Relaxed surfaces of TiO2 (C2/m)

Miller indices refer to the conventional cell with roughly a = 12.2 Å, b = 3.7 Å, c = 6.5 Å, beta = 107.0°. A slab's termination, or an adsorbate's site, needn't be the most stable one. Unless it was free, the lattice is the bulk crystal's, which may come from another functional.

A (001) slab with OH added as an adsorbate (1 H, 33 O and 16 Ti atoms, net moment 1 μB), relaxed in r2SCAN with the first 24 atoms held:
50
Lattice="1.8665 6.0942 0 -7.4662 0 0 0 0 25.6234" pbc="T T F"
O -3.733 0.013 6.107
O 0 0.013 6.107
O -5.6 2.23 6.343
O -1.867 2.23 6.343
O -3.733 3.847 6.282
O 0 3.847 6.282
Ti -3.733 1.767 6.641
Ti 0 1.767 6.641
Ti -5.6 4.326 6.636
Ti -1.867 4.326 6.636
O -3.733 1.634 8.447
O 0 1.634 8.447
O -5.6 4.452 8.407
O -1.867 4.452 8.407
Ti -3.733 1.833 10.217
Ti 0 1.833 10.217
Ti -5.6 4.319 10.23
Ti -1.867 4.319 10.23
O -3.733 3.838 10.293
O 0 3.838 10.293
O -5.6 2.205 10.606
O -1.867 2.205 10.606
O -3.733 0.006 10.742
O 0 0.006 10.742
O -5.596 4.169 12.39
O -1.87 4.17 12.373
O -3.734 1.972 12.539
O 0.002 1.973 12.516
O -1.871 0.344 12.806
O -5.598 0.337 12.855
Ti -1.861 2.34 12.885
Ti -5.598 5.952 12.874
Ti -1.869 5.954 12.88
Ti -5.601 2.351 12.977
O -5.62 2.528 14.726
O -1.822 2.551 14.669
O -5.652 5.838 14.697
O -1.832 5.773 14.708
Ti -1.835 2.414 16.456
Ti -1.889 5.917 16.466
Ti -5.615 5.972 16.457
O -3.737 1.976 16.634
Ti -5.658 2.439 16.607
O -5.612 0.28 16.756
O -1.897 0.372 16.839
O -0.013 1.95 16.828
O -5.684 4.222 16.997
O -1.88 4.152 17.042
O -4.801 2.162 18.503
H -4.398 3.014 18.733

A (001) slab (32 O and 16 Ti atoms), relaxed in HSE06+D4 with the first 24 atoms held:
48
Lattice="1.8665 6.0942 0 -7.4662 0 0 0 0 25.6234" pbc="T T F"
O -3.733 0.013 6.107
O 0 0.013 6.107
O -5.6 2.23 6.343
O -1.867 2.23 6.343
O -3.733 3.847 6.282
O 0 3.847 6.282
Ti -3.733 1.767 6.641
Ti 0 1.767 6.641
Ti -5.6 4.326 6.636
Ti -1.867 4.326 6.636
O -3.733 1.634 8.447
O 0 1.634 8.447
O -5.6 4.452 8.407
O -1.867 4.452 8.407
Ti -3.733 1.833 10.217
Ti 0 1.833 10.217
Ti -5.6 4.319 10.23
Ti -1.867 4.319 10.23
O -3.733 3.838 10.293
O 0 3.838 10.293
O -5.6 2.205 10.606
O -1.867 2.205 10.606
O -3.733 0.006 10.742
O 0 0.006 10.742
O -5.6 4.174 12.35
O -1.867 4.174 12.35
O -3.733 1.964 12.482
O 0 1.964 12.482
O -5.6 0.346 12.801
O -1.867 0.346 12.801
Ti -5.6 2.336 12.862
Ti -1.867 2.336 12.862
Ti -5.6 5.951 12.851
Ti -1.867 5.951 12.851
O -5.6 2.543 14.613
O -1.867 2.543 14.613
O -5.6 5.82 14.661
O -1.867 5.82 14.661
Ti -5.6 2.412 16.407
Ti -1.867 2.412 16.407
Ti -5.6 5.947 16.414
Ti -1.867 5.947 16.414
O -3.733 1.944 16.69
O 0 1.944 16.69
O -5.6 0.334 16.757
O -1.867 0.334 16.757
O -5.6 4.161 16.92
O -1.867 4.161 16.92

A (001) slab with OH added as an adsorbate (1 H, 33 O and 16 Ti atoms, net moment 1 μB), relaxed in HSE06+D4 with the first 24 atoms held:
50
Lattice="1.8665 6.0942 0 -7.4662 0 0 0 0 25.6234" pbc="T T F"
O -3.733 0.013 6.107
O 0 0.013 6.107
O -5.6 2.23 6.343
O -1.867 2.23 6.343
O -3.733 3.847 6.282
O 0 3.847 6.282
Ti -3.733 1.767 6.641
Ti 0 1.767 6.641
Ti -5.6 4.326 6.636
Ti -1.867 4.326 6.636
O -3.733 1.634 8.447
O 0 1.634 8.447
O -5.6 4.452 8.407
O -1.867 4.452 8.407
Ti -3.733 1.833 10.217
Ti 0 1.833 10.217
Ti -5.6 4.319 10.23
Ti -1.867 4.319 10.23
O -3.733 3.838 10.293
O 0 3.838 10.293
O -5.6 2.205 10.606
O -1.867 2.205 10.606
O -3.733 0.006 10.742
O 0 0.006 10.742
O -1.87 4.174 12.343
O -5.597 4.175 12.358
O -3.733 1.967 12.5
O 0.001 1.968 12.482
O -5.597 0.345 12.821
O -1.871 0.354 12.781
Ti -1.863 2.332 12.842
Ti -5.597 5.955 12.832
Ti -1.87 5.955 12.838
Ti -5.601 2.345 12.926
O -1.83 2.552 14.609
O -5.646 5.844 14.64
O -5.61 2.527 14.656
O -1.837 5.778 14.654
Ti -1.833 2.412 16.382
Ti -1.891 5.917 16.394
Ti -5.612 5.972 16.382
Ti -5.653 2.44 16.524
O -3.738 1.972 16.575
O -5.612 0.286 16.675
O -1.895 0.378 16.749
O -0.01 1.952 16.728
O -5.676 4.219 16.897
O -1.883 4.151 16.948
O -4.793 2.184 18.414
H -4.382 3.036 18.616
